Relaxed crystal structures

ZnS (P4/nmm), relaxed in r2SCAN+rVV10:
{"group": "P4/nmm", "origin": 1, "cell": {"a": 4.018, "c": 4.77}, "sites": [["Zn", "2a", 0, 0, 0], ["S", "2c", 0, 0.5, 0.2687]]}

ZnS (P42/mnm), relaxed in r2SCAN+rVV10:
{"group": "P4_2/mnm", "cell": {"a": 6.516, "c": 3.829}, "sites": [["Zn", "4g", 0.3258, 0.6742, 0], ["S", "4f", 0.3119, 0.3119, 0]]}

Cd3Zn2S5 (C2), relaxed in r2SCAN+rVV10:
{"group": "C2", "cell": {"a": 12.702, "b": 5.665, "c": 8.879, "beta": 135.09}, "sites": [["Cd", "2a", 0, 0, 0], ["Cd", "4c", 0.4061, -0.0011, 0.6023], ["Zn", "4c", 0.1985, 0.0003, 0.8026], ["S", "4c", 0.1187, 0.2483, 0.9157], ["S", "4c", 0.2068, 0.7294, 0.2965], ["S", "2b", 0, 0.7846, 0.5]]}
